Relaxed point defects in CdAlInO4 (P4122)

Each is one defect in a periodic cell, named by the atoms that it adds and removes. Nearby atoms may have rearranged, and its site needn't be the most stable one. Unless it was free, the lattice is the bulk crystal's, which may come from another functional.

Cd in place of one O atom (Al16Cd17In16O63, charge +4), relaxed in r2SCAN:
112
Lattice="6.2382 6.2382 -8.6629 6.2382 -6.2382 -8.6629 -6.2382 6.2382 -8.6629" pbc="T T T"
Al 4.86 6.233 -23.843
O 6.21 4.875 -23.598
O 4.926 6.201 -21.893
O 4.902 3.503 -21.691
O 7.709 3.491 -21.652
Al 6.287 4.79 -21.66
In 3.204 4.835 -21.649
Cd 4.444 7.813 -20.376
O 6.41 4.871 -19.745
In 7.72 3.164 -19.482
O 2.805 4.807 -19.525
O 2.625 7.574 -19.47
O 6.374 1.467 -19.207
Cd 4.704 4.655 -18.423
In 3.265 1.45 -17.604
O 1.335 6.252 -17.599
O 1.538 0.125 -17.456
O 7.663 0.152 -17.526
O 1.361 8.868 -17.423
Al 0.076 1.427 -17.34
In 9.427 1.428 -17.33
Al 6.331 1.487 -17.316
O 1.558 2.726 -17.323
O 7.708 2.813 -17.313
In 3.071 7.551 -17.317
O 4.85 2.789 -17.225
O 4.834 0.149 -17.068
O 11.176 0.136 -17.067
O 4.85 6.348 -17.1
Cd 1.535 10.661 -16.41
Cd 1.627 4.617 -16.197
O 0.041 1.402 -15.372
O 6.147 1.413 -15.402
O -0.101 7.624 -15.417
O 3.456 -1.436 -15.251
Al 5.004 -0.074 -15.277
O 9.802 1.428 -15.179
In -1.408 3.188 -15.212
Al 4.848 6.253 -15.163
O 3.458 7.62 -15.178
In -1.383 9.355 -15.184
O 9.763 -1.377 -15.136
In 4.975 3.19 -15.105
O 3.528 4.799 -15.139
Al -1.404 6.242 -15.148
Cd 2.049 0.57 -15.004
O -0.082 4.846 -14.894
O 6.191 4.906 -14.908
O 6.145 -1.369 -14.822
Cd 7.911 1.559 -14.081
Cd 1.585 7.845 -14.087
O 4.016 0.643 -13.94
Cd 0.428 1.789 -13.172
O -1.386 6.09 -13.221
O 4.882 6.18 -13.238
O 7.787 -2.881 -13.013
O 4.874 -2.676 -13.03
Al 6.465 -1.665 -13.007
In 3.16 -1.412 -13.024
O -1.329 3.385 -12.986
O 7.661 3.439 -13.007
O 4.876 3.516 -13
In -3.088 4.779 -12.969
Al 0.053 4.897 -12.964
In 3.164 4.895 -12.974
Al 6.271 4.858 -12.988
O 1.465 3.591 -12.922
O 7.604 -0.184 -12.797
O 1.42 -0.107 -12.827
O 1.424 6.198 -12.715
Cd 4.575 1.61 -11.975
Cd -1.468 7.839 -12.005
O 6.368 -1.501 -11.14
O 6.366 4.845 -11.056
O 0.13 4.913 -11.03
O -3.405 7.589 -10.952
O 2.843 -1.331 -10.897
In 7.554 3.056 -10.884
In 7.733 -3.159 -10.835
Al 7.593 -0.067 -10.844
Al 1.461 0.029 -10.813
O 2.751 1.454 -10.817
O -3.481 4.767 -10.815
O 2.813 4.923 -10.801
Al 1.446 6.3 -10.806
O 2.822 7.703 -10.796
O 0.125 1.453 -10.663
In 1.481 3.24 -10.721
O 6.247 1.291 -10.65
Cd 4.695 -1.588 -9.753
Cd -1.588 4.621 -9.769
Cd 4.674 4.66 -9.719
O 1.383 0.147 -8.93
O 4.947 -3.466 -8.655
Al 6.193 1.337 -8.691
Al -0.011 1.435 -8.68
In 3.123 1.419 -8.656
O -1.454 2.74 -8.691
O 4.836 2.759 -8.668
O 1.39 2.795 -8.63
O 4.809 0.081 -8.409
Cd 1.638 -1.531 -7.588
Cd 1.656 4.668 -7.566
O -0.119 1.426 -6.757
O 3.483 -1.397 -6.457
O 3.504 1.412 -6.503
In -1.446 3.082 -6.54
Cd 1.616 1.48 -5.473
O 1.433 -0.149 -4.087
Cd -1.531 1.616 -3.223
Al 1.459 -0.048 -2.207
O 0.202 1.363 -1.902

Cd in place of one O atom (Al16Cd17In16O63, charge +3, atomic moments summing to 0.6 μB), loosely relaxed in r2SCAN:
112
Lattice="6.2382 6.2382 -8.6629 6.2382 -6.2382 -8.6629 -6.2382 6.2382 -8.6629" pbc="T T T"
Al 4.857 6.239 -23.856
O 6.196 4.868 -23.6
O 4.946 6.216 -21.9
O 4.891 3.521 -21.676
O 7.712 3.488 -21.656
In 3.166 4.847 -21.661
Al 6.307 4.803 -21.686
Cd 4.438 7.813 -20.375
O 6.419 4.903 -19.783
In 7.687 3.155 -19.481
O 2.792 4.83 -19.519
O 2.646 7.612 -19.434
O 6.358 1.45 -19.229
Cd 4.698 4.67 -18.466
In 3.216 1.45 -17.567
O 1.349 6.284 -17.571
Al 0.047 1.43 -17.372
O 1.486 2.747 -17.38
O 1.378 8.925 -17.362
In 9.399 1.428 -17.338
Al 6.283 1.46 -17.327
O 4.845 2.793 -17.292
O 7.668 2.794 -17.306
In 3.075 7.576 -17.297
O 4.846 0.142 -17.061
O 11.146 0.136 -17.084
O 4.848 6.347 -17.116
Cd 1.563 10.75 -16.37
Cd 1.592 4.603 -16.225
O 0.01 1.398 -15.394
O 6.055 1.411 -15.375
O -0.108 7.629 -15.395
O 3.457 -1.259 -15.195
Al 5.058 -0.15 -15.215
O 9.771 1.428 -15.182
In -1.43 3.18 -15.224
In 4.88 3.204 -15.174
O 3.488 4.839 -15.165
Al 4.85 6.247 -15.174
O 3.479 7.647 -15.172
In -1.388 9.359 -15.164
O 9.774 -1.37 -15.139
Al -1.417 6.249 -15.14
O 6.219 -1.493 -14.97
Cd 2.177 0.767 -14.963
O -0.103 4.842 -14.895
O 6.161 4.863 -14.933
Cd 7.864 1.592 -14.102
Cd 1.597 7.841 -14.085
O 4.882 -0.109 -13.337
O 4.871 6.133 -13.257
Cd 0.397 1.759 -13.203
O -1.394 6.097 -13.217
O 4.886 -2.791 -13.068
O 7.706 -2.774 -13.02
In 3.217 -1.471 -12.962
Al 6.312 -1.46 -13.028
O -1.351 3.389 -12.992
O 7.648 3.448 -12.997
O 4.832 3.459 -13.044
In -3.108 4.798 -12.98
Al 6.262 4.83 -13.014
Al 0.037 4.887 -12.97
In 3.147 4.869 -12.991
O 1.509 -0.087 -12.873
O 1.441 3.564 -12.933
O 7.657 -0.119 -12.784
O 1.417 6.18 -12.728
Cd 4.628 1.573 -11.951
Cd -1.516 7.852 -11.992
O 6.351 -1.429 -11.124
O 6.344 4.84 -11.086
O 0.124 4.896 -11.041
In 7.676 -3.126 -10.889
O -3.433 7.62 -10.937
O 2.82 -1.367 -10.849
Al 1.487 0.024 -10.817
Al 7.607 -0.033 -10.831
O 2.776 1.442 -10.82
In 7.574 3.09 -10.848
O -3.48 4.789 -10.828
O 2.807 4.91 -10.815
Al 1.437 6.292 -10.818
O 2.797 7.695 -10.809
O 0.137 1.444 -10.682
In 1.486 3.22 -10.744
O 6.287 1.348 -10.59
Cd -1.589 4.642 -9.762
Cd 4.696 -1.57 -9.741
Cd 4.673 4.654 -9.727
O 1.388 0.133 -8.938
O -4.766 6.352 -8.889
O 1.41 6.387 -8.879
O 4.904 -3.464 -8.668
Al -0.001 1.417 -8.684
Al 6.209 1.368 -8.665
O -1.44 2.751 -8.687
O 1.398 2.771 -8.659
In 3.124 1.414 -8.645
O 4.831 2.771 -8.648
O 4.817 0.097 -8.395
Cd 1.622 -1.541 -7.592
Cd 1.717 4.647 -7.622
O -0.092 1.382 -6.772
O 3.47 -1.394 -6.466
O 3.484 1.421 -6.487
In -1.386 3.071 -6.536
Cd 1.596 1.57 -5.422
O 1.415 -0.134 -4.107
Cd -1.563 1.577 -3.253
Al 1.431 -0.026 -2.213
O 0.157 1.379 -1.94

Cd in place of one Al atom (Al15Cd17In16O64, charge -1), relaxed in r2SCAN:
112
Lattice="6.2382 6.2382 -8.6629 6.2382 -6.2382 -8.6629 -6.2382 6.2382 -8.6629" pbc="T T T"
Al 4.735 6.228 -23.731
O 6.104 4.846 -23.547
O 4.8 6.082 -21.82
O 4.846 3.456 -21.647
O 7.642 3.468 -21.634
In 3.102 4.806 -21.612
Al 6.222 4.817 -21.628
O 6.347 4.834 -19.709
In 7.661 3.117 -19.472
O 2.776 4.872 -19.497
O 2.771 7.656 -19.491
Cd 4.632 4.635 -18.393
O 1.39 6.382 -17.575
In 3.174 1.392 -17.383
O 1.71 2.933 -17.402
Cd 0.002 1.409 -17.327
Al 6.24 1.399 -17.327
In 9.306 1.392 -17.271
O 4.871 2.755 -17.329
O 7.61 2.755 -17.326
In 3.122 7.663 -17.335
O 1.408 9.021 -17.343
O 4.869 0.085 -17.081
O 4.842 6.358 -17.089
O 10.82 -0.061 -16.942
Cd 1.602 4.711 -16.225
Cd 1.56 10.89 -16.218
O 6.11 1.385 -15.404
O -0.101 7.652 -15.402
Al 4.813 -0.005 -15.162
O 3.467 1.395 -15.181
In 4.818 3.116 -15.183
O 3.489 4.847 -15.153
Al -1.405 6.249 -15.168
Al 4.834 6.238 -15.168
O 3.471 7.65 -15.171
O 3.46 -1.41 -15.144
O -0.246 1.389 -15.096
O 9.629 1.399 -15.092
In -1.462 3.12 -15.14
In -1.422 9.367 -15.149
O 9.649 -1.463 -15.049
O 6.12 -1.393 -14.909
O -0.11 4.84 -14.928
O 6.133 4.833 -14.945
Cd 1.61 1.591 -14.067
Cd 1.595 7.841 -14.074
Cd 7.766 1.572 -14.045
O -1.366 6.125 -13.263
O 4.86 6.126 -13.256
O 4.829 -0.105 -13.232
O 4.812 -2.757 -13.001
O 7.629 -2.754 -13.001
In 3.105 -1.403 -12.991
Al 6.227 -1.416 -12.984
O -1.388 3.484 -12.99
O 1.429 3.481 -12.99
O 4.837 3.468 -13.02
O 7.634 3.456 -13.008
Al 0.015 4.822 -13.007
In 3.136 4.835 -12.999
Al 6.257 4.816 -13.026
O 1.412 6.133 -12.759
O 1.38 -0.112 -12.735
O 7.607 -0.113 -12.729
Cd -1.585 1.602 -11.93
Cd 4.646 1.603 -11.917
Cd -1.525 7.809 -11.946
Cd 4.631 7.83 -11.924
O 6.35 -1.398 -11.063
O 0.122 4.844 -11.082
O 6.375 4.847 -11.107
In 7.703 -3.118 -10.852
O -3.407 4.775 -10.942
O -3.388 7.637 -10.899
O 2.753 -1.391 -10.838
Al 1.409 0 -10.822
Al 7.646 0.01 -10.824
O 2.771 1.412 -10.819
In 1.417 3.126 -10.833
In 7.662 3.129 -10.844
O 2.783 4.829 -10.846
Al 1.428 6.232 -10.829
O 2.774 7.634 -10.809
O 0.112 1.403 -10.583
O 6.342 1.414 -10.59
O 0.132 7.623 -10.588
Cd 4.639 -1.527 -9.766
Cd -1.596 4.652 -9.765
Cd 4.682 4.652 -9.773
O -4.578 6.178 -9.049
O 1.399 0.12 -8.902
O 1.372 6.324 -8.91
Al 0.002 1.424 -8.664
In 3.12 1.425 -8.655
Al 6.24 1.444 -8.665
O -1.404 2.777 -8.656
O 1.407 2.777 -8.672
O 4.532 -3.305 -8.59
O 4.834 2.783 -8.65
O 4.851 0.144 -8.417
Cd 1.609 -1.604 -7.598
Cd 1.6 4.652 -7.562
O -0.108 1.403 -6.744
O 3.466 -1.367 -6.495
O 3.471 1.418 -6.5
In -1.411 3.125 -6.495
Cd 1.589 1.602 -5.398
In 3.139 -1.431 -4.381
O 1.44 -0.156 -4.17
Al 1.506 -0.01 -2.259
O 0.248 1.388 -2.231

Cd in place of one In atom (Al16Cd17In15O64, charge -1), loosely relaxed in r2SCAN:
112
Lattice="6.2382 6.2382 -8.6629 6.2382 -6.2382 -8.6629 -6.2382 6.2382 -8.6629" pbc="T T T"
Al 4.823 6.234 -23.822
O 6.135 4.839 -23.578
O 4.846 6.123 -21.897
O 4.845 3.464 -21.661
Al 6.247 4.822 -21.657
O 7.654 3.471 -21.649
In 3.127 4.817 -21.642
O 6.353 4.845 -19.737
In 7.651 3.119 -19.487
O 2.778 4.836 -19.488
O 2.77 7.653 -19.484
O 6.36 1.388 -19.248
Cd 4.655 4.631 -18.394
O 1.398 6.358 -17.567
O 1.29 2.805 -17.358
Cd 3.121 1.4 -17.329
Al 6.256 1.41 -17.308
In 9.359 1.4 -17.329
O 4.954 2.805 -17.299
O 7.69 2.764 -17.339
In 3.121 7.657 -17.327
O 1.407 9.015 -17.329
O 11.053 0.101 -17.075
O 4.843 6.358 -17.09
O 4.954 0.07 -17.031
Cd 1.587 4.631 -16.263
Cd 7.823 4.64 -16.249
O -0.117 1.389 -15.41
O 6.18 1.4 -15.381
O -0.109 7.635 -15.405
O 9.717 1.4 -15.155
In -1.409 3.118 -15.169
In 4.831 3.106 -15.178
O 3.464 4.835 -15.168
Al -1.416 6.238 -15.16
Al 4.82 6.236 -15.17
O 3.472 7.653 -15.171
In -1.406 9.358 -15.158
O 3.479 -1.404 -15.146
O 9.707 -1.414 -15.142
Al 4.85 0.014 -15.149
O 3.544 1.402 -15.04
O 6.148 -1.408 -14.894
O -0.111 4.845 -14.92
O 6.125 4.844 -14.927
Cd 1.61 1.586 -14.115
Cd 7.853 1.585 -14.057
Cd 1.593 7.831 -14.076
O 4.83 6.124 -13.256
O 4.869 -0.133 -13.209
O -1.395 6.133 -13.24
O 4.832 -2.772 -13.003
O 7.649 -2.763 -12.985
In 3.127 -1.4 -12.992
Al 6.252 -1.424 -12.982
O -1.412 3.471 -13.008
O 1.397 3.464 -12.995
O 4.831 3.474 -13.007
O 7.648 3.465 -12.991
Al -0.005 4.822 -13
In 3.115 4.817 -13.014
Al 6.23 4.813 -13.011
O 1.398 -0.105 -12.754
O 1.396 6.123 -12.76
O 7.651 -0.114 -12.737
Cd -1.59 1.592 -11.917
Cd 4.65 1.592 -11.934
Cd -1.606 7.824 -11.879
Cd 4.628 7.823 -11.938
O 6.356 -1.394 -11.066
O 0.107 4.84 -11.079
O 6.332 4.83 -11.099
O -3.54 7.64 -10.955
O 2.773 4.825 -10.851
In 7.65 -3.132 -10.816
O 2.775 -1.404 -10.834
Al 1.421 -0.001 -10.834
Al 7.66 -0.002 -10.823
O 2.773 1.409 -10.824
In 1.409 3.12 -10.835
In 7.646 3.129 -10.829
O -3.475 4.834 -10.849
Al 1.419 6.235 -10.835
O 2.764 7.639 -10.839
O 0.113 1.395 -10.588
O 6.348 1.4 -10.586
Cd 4.655 4.653 -9.752
Cd 4.657 -1.599 -9.744
Cd -1.601 4.693 -9.731
O -4.949 6.308 -8.964
O 1.397 0.112 -8.91
O 1.426 6.339 -8.918
Al 6.227 -4.828 -8.685
O 4.793 -3.475 -8.655
Al 0 1.42 -8.665
In 3.122 1.41 -8.665
Al 6.241 1.42 -8.665
O -1.404 2.777 -8.665
O 1.41 2.77 -8.675
O 4.832 2.771 -8.655
O 4.844 0.112 -8.421
Cd -4.633 4.694 -7.601
Cd 1.587 4.653 -7.579
O -0.106 1.399 -6.744
O 3.468 -1.403 -6.496
O 3.468 1.408 -6.505
In -1.402 3.128 -6.502
Cd 1.591 1.592 -5.395
In 3.115 -1.402 -4.336
O 1.373 -0.134 -4.121
Al 1.391 0.014 -2.182
O 0.063 1.4 -1.95

Al in place of one O atom (Al17Cd16In16O63, charge +3), relaxed in r2SCAN:
112
Lattice="6.2382 6.2382 -8.6629 6.2382 -6.2382 -8.6629 -6.2382 6.2382 -8.6629" pbc="T T T"
Al 4.723 6.205 -23.85
O 6.048 4.85 -23.605
O 4.755 6.129 -21.93
O 4.809 3.447 -21.684
O 7.617 3.432 -21.702
Al 6.205 4.805 -21.691
O 6.326 4.801 -19.78
In 7.627 3.093 -19.564
O 2.727 7.695 -19.587
O 2.729 4.937 -19.548
O 2.75 1.522 -19.427
Cd 4.634 4.639 -18.416
O 1.344 0.228 -17.505
Al 6.169 1.48 -17.464
O 1.435 6.382 -17.507
In 9.31 1.456 -17.401
O 7.583 2.783 -17.443
In 3.067 1.556 -17.272
O 4.857 2.777 -17.316
O 1.314 2.868 -17.309
Al -0.003 7.668 -17.294
In 3.156 7.689 -17.341
O 1.423 9.019 -17.275
O 10.981 0.154 -17.081
O 4.843 6.34 -17.115
O 4.855 0.214 -17.005
O 7.537 0.275 -16.896
Cd 1.517 10.951 -16.258
Cd 7.803 4.597 -16.229
Cd 1.654 4.683 -16.135
O -0.297 1.433 -15.371
O -0.138 7.628 -15.405
O 3.451 -1.498 -15.214
O 9.616 -1.446 -15.19
Al 4.591 -0.067 -15.18
O 9.319 1.236 -15.162
In -1.488 3.182 -15.182
O 3.59 4.696 -15.176
Al -1.429 6.237 -15.162
Al 4.83 6.181 -15.175
O 3.49 7.601 -15.201
In -1.446 9.331 -15.183
Al 7.467 0.398 -15.072
O 3.456 1.405 -15.145
O 6.23 -1.149 -15.036
In 5.172 2.945 -15.026
O -0.149 4.825 -14.923
O 6.183 4.895 -14.84
Cd 1.606 7.819 -14.164
Cd 1.515 1.549 -14.141
O 4.787 -0.14 -13.304
O 7.647 -0.037 -13.295
Cd 8.672 1.922 -13.21
O -1.385 6.136 -13.224
O 4.789 6.146 -13.237
O 4.878 -2.754 -13.106
Al 6.221 -1.383 -13.065
In 3.136 4.734 -13.071
O 7.602 -2.721 -13.001
In 3.088 -1.459 -13.029
In 9.344 -1.469 -13.008
O -1.559 3.419 -13.015
O 1.359 3.423 -13.032
Al -0.034 4.776 -13.041
O 4.863 3.5 -12.894
Al 6.209 4.931 -12.922
In -3.155 4.996 -12.922
O 1.406 6.057 -12.899
O 1.367 -0.151 -12.799
O 7.614 3.658 -12.828
Cd -1.439 1.54 -11.858
Cd 4.698 1.552 -11.934
Cd -1.62 7.834 -11.888
O 6.383 -1.22 -11.19
O 0.101 4.799 -11.125
Al 1.411 6.189 -11.1
O 6.302 4.986 -10.984
O 2.786 -1.477 -10.897
Al 1.444 -0.071 -10.859
O 2.798 1.332 -10.875
In 1.436 3.044 -10.914
O 2.711 7.558 -10.854
In 7.608 -3.041 -10.824
O 2.678 4.835 -10.801
Al 7.655 0.052 -10.671
In 7.569 3.282 -10.681
O -3.488 4.955 -10.742
O 6.29 -4.726 -10.551
O 0.17 1.318 -10.588
O 6.384 1.439 -10.558
O 0.147 7.465 -10.596
Cd 4.679 -1.57 -9.818
Cd -1.571 4.732 -9.722
Cd 4.581 4.66 -9.736
O 1.421 0.017 -8.943
O 1.428 2.615 -8.78
Al 0.026 1.329 -8.689
In 3.153 1.307 -8.717
O -1.368 2.782 -8.709
O 4.813 2.76 -8.675
Al 6.161 -4.753 -8.645
O 4.723 -3.423 -8.64
O 4.879 0.073 -8.431
Cd 1.675 4.379 -7.811
O -0.095 1.394 -6.784
In -1.403 3.068 -6.553
O 3.449 1.387 -6.537
O 3.421 -1.38 -6.445
Cd 1.581 1.619 -5.438
O 1.356 0.028 -4.003
Cd -1.602 1.607 -3.284
Al 1.38 0.119 -2.1

Al in place of one O atom (Al17Cd16In16O63, charge +5), loosely relaxed in r2SCAN:
112
Lattice="6.2382 6.2382 -8.6629 6.2382 -6.2382 -8.6629 -6.2382 6.2382 -8.6629" pbc="T T T"
Al 4.807 6.221 -23.804
O 6.034 4.817 -23.596
O 4.814 6.095 -21.887
O 4.855 3.418 -21.683
O 7.664 3.436 -21.672
Al 6.252 4.782 -21.682
In 3.203 4.725 -21.521
O 6.358 4.786 -19.758
O 2.696 7.7 -19.619
In 7.678 3.103 -19.534
O 2.761 4.924 -19.446
Al 1.423 6.293 -19.299
Cd 4.695 4.663 -18.38
O 1.381 0.176 -17.513
O 1.429 6.43 -17.494
Al 6.254 1.482 -17.45
In 9.372 1.485 -17.355
O 7.615 2.777 -17.378
In 3.152 7.748 -17.364
Al -0.025 1.463 -17.276
In 3.11 1.455 -17.297
O 1.406 2.81 -17.275
Al -0.017 7.69 -17.282
O 1.418 9.04 -17.317
O 4.926 2.752 -17.198
O 4.824 6.404 -17.132
O 4.975 0.159 -16.977
O 11.029 0.155 -17.046
O 7.582 0.314 -16.742
Cd 7.798 4.647 -16.223
Cd 1.519 4.7 -16.207
Cd 1.505 10.912 -16.232
O -0.159 7.653 -15.397
O -0.201 1.426 -15.344
O 3.454 -1.493 -15.185
O 9.516 -1.377 -15.151
Al 4.659 -0.161 -15.161
O 3.425 4.889 -15.185
Al -1.438 6.246 -15.16
Al 4.792 6.278 -15.19
O 3.471 7.672 -15.216
In -1.513 9.348 -15.192
Al 8.108 -0.285 -15.12
O 9.489 1.212 -15.122
O 3.597 1.399 -15.142
In -1.46 3.153 -15.14
In 4.728 3.239 -15.121
O 6.282 -1.287 -15.037
O -0.174 4.837 -14.901
O 6.081 4.869 -14.915
Cd 1.576 7.849 -14.178
Cd 1.581 1.554 -14.102
O 7.734 -0.135 -13.354
O 4.893 -0.131 -13.328
Cd 8.536 1.871 -13.291
O 4.767 6.174 -13.261
O -1.421 6.118 -13.206
O 4.91 -2.749 -13.053
In 3.139 -1.455 -12.989
Al 6.286 -1.412 -13.04
O -1.547 3.45 -12.978
O 1.361 3.458 -13.033
O 4.778 3.493 -12.996
Al -0.067 4.786 -13.026
In 3.086 4.839 -13.028
Al 6.166 4.931 -12.966
O 7.67 -2.742 -12.929
O 7.539 3.629 -12.913
O 1.34 6.101 -12.873
O 1.414 -0.159 -12.793
Cd 4.696 1.559 -11.956
Cd -1.474 1.552 -11.87
Cd -1.594 7.813 -11.904
O 6.427 -1.226 -11.169
Al 1.424 6.227 -11.095
In 1.489 3.003 -10.954
O 0.114 4.812 -11.012
O 6.23 4.971 -11.039
O 2.814 -1.467 -10.865
O 2.822 1.322 -10.876
In 7.641 -3.063 -10.781
Al 1.458 -0.065 -10.85
O -3.598 4.925 -10.833
O 2.677 4.86 -10.824
O 2.734 7.563 -10.805
O -3.449 7.712 -10.757
In 7.485 3.257 -10.736
O 0.167 1.329 -10.608
O 6.357 1.427 -10.568
O 0.17 7.483 -10.557
O 6.319 -4.74 -10.526
Cd -1.771 4.711 -9.88
Cd 4.708 -1.557 -9.787
Cd 4.544 4.681 -9.694
O 1.424 0.047 -8.941
O 1.452 2.658 -8.767
Al 0.054 1.35 -8.702
In 3.152 1.356 -8.7
O 4.817 2.781 -8.666
O -1.329 2.88 -8.694
O 4.798 -3.42 -8.609
Cd 0.643 4.534 -8.496
O 4.873 0.094 -8.422
O -0.1 1.396 -6.788
O 3.421 -1.409 -6.464
O 3.442 1.378 -6.523
In -1.396 3.064 -6.492
Cd 1.58 1.666 -5.449
In 3.027 -1.261 -4.334
O 1.309 0.018 -4.055
Cd -1.575 1.607 -3.246
Al 1.339 0.096 -2.138

Al in place of one O atom (Al17Cd16In16O63, charge +4, atomic moments summing to 0.6 μB), loosely relaxed in r2SCAN:
112
Lattice="6.2382 6.2382 -8.6629 6.2382 -6.2382 -8.6629 -6.2382 6.2382 -8.6629" pbc="T T T"
Al 4.8 6.224 -23.803
O 6.031 4.818 -23.598
O 4.814 6.093 -21.887
O 4.854 3.414 -21.684
O 7.662 3.437 -21.676
Al 6.25 4.784 -21.682
In 3.202 4.725 -21.518
O 6.355 4.786 -19.762
O 2.685 7.703 -19.624
In 7.673 3.101 -19.534
O 2.755 4.931 -19.447
Cd 4.688 4.651 -18.377
O 1.373 0.183 -17.51
O 1.427 6.425 -17.488
Al 6.255 1.486 -17.427
In 9.37 1.478 -17.359
O 7.622 2.779 -17.385
In 3.153 7.746 -17.371
Al -0.031 1.466 -17.274
In 3.104 1.474 -17.287
O 1.385 2.821 -17.276
Al -0.017 7.69 -17.28
O 1.416 9.042 -17.309
O 4.909 2.75 -17.241
O 4.826 6.402 -17.137
O 4.981 0.158 -16.974
O 11.031 0.151 -17.045
O 7.599 0.3 -16.76
Cd 7.798 4.637 -16.221
Cd 1.558 4.694 -16.183
Cd 1.516 10.924 -16.227
O -0.159 7.654 -15.396
O -0.21 1.428 -15.343
O 3.469 -1.49 -15.186
Al 4.671 -0.139 -15.156
O 3.481 4.83 -15.191
Al -1.437 6.248 -15.16
Al 4.8 6.261 -15.193
O 3.471 7.657 -15.222
In -1.516 9.349 -15.192
O 9.51 -1.378 -15.149
Al 8.087 -0.295 -15.124
O 9.489 1.212 -15.121
O 3.57 1.387 -15.144
In -1.464 3.155 -15.139
In 4.851 3.174 -15.098
O 6.293 -1.288 -15.037
O -0.169 4.841 -14.905
O 6.114 4.904 -14.892
Cd 1.58 7.847 -14.177
Cd 1.586 1.554 -14.118
O 7.735 -0.15 -13.348
O 4.893 -0.139 -13.32
Cd 8.466 1.878 -13.33
O 4.762 6.184 -13.26
O -1.416 6.129 -13.207
O 4.91 -2.753 -13.058
In 3.139 -1.451 -12.992
Al 6.285 -1.418 -13.038
O -1.545 3.459 -12.981
O 1.354 3.455 -13.04
O 4.794 3.511 -12.959
Al -0.067 4.787 -13.028
In 3.095 4.82 -13.047
Al 6.166 4.951 -12.954
O 7.667 -2.748 -12.924
O 7.544 3.654 -12.892
O 1.348 6.095 -12.878
O 1.409 -0.159 -12.795
Cd 4.698 1.563 -11.965
Cd -1.496 1.559 -11.879
Cd -1.589 7.816 -11.878
O 6.422 -1.224 -11.167
Al 1.427 6.221 -11.097
In 1.483 2.999 -10.964
O 0.108 4.81 -11.026
O 6.234 4.983 -11.025
O 2.811 -1.468 -10.869
Al 1.451 -0.067 -10.854
O 2.818 1.319 -10.88
In 7.637 -3.06 -10.776
O -3.6 4.931 -10.826
O 2.672 4.852 -10.829
O 2.734 7.561 -10.814
O -3.46 7.715 -10.756
In 7.485 3.261 -10.728
Al 7.658 0.056 -10.633
O 0.158 1.328 -10.618
O 6.353 1.427 -10.561
O 6.311 -4.735 -10.523
O 0.177 7.473 -10.545
Cd -1.771 4.739 -9.868
Cd 4.704 -1.561 -9.788
Cd 4.537 4.682 -9.701
O 1.421 0.043 -8.946
O 1.451 2.652 -8.772
Al 0.051 1.348 -8.71
In 3.15 1.353 -8.704
O 4.815 2.782 -8.665
O -1.334 2.879 -8.703
O 4.79 -3.419 -8.607
Cd 0.635 4.532 -8.513
O 4.871 0.095 -8.422
O -0.103 1.401 -6.796
O 3.424 -1.401 -6.461
O 3.44 1.38 -6.526
In -1.398 3.062 -6.498
Cd 1.574 1.664 -5.452
In 3.031 -1.251 -4.327
O 1.312 0.031 -4.043
Cd -1.581 1.61 -3.245
Al 1.338 0.106 -2.129
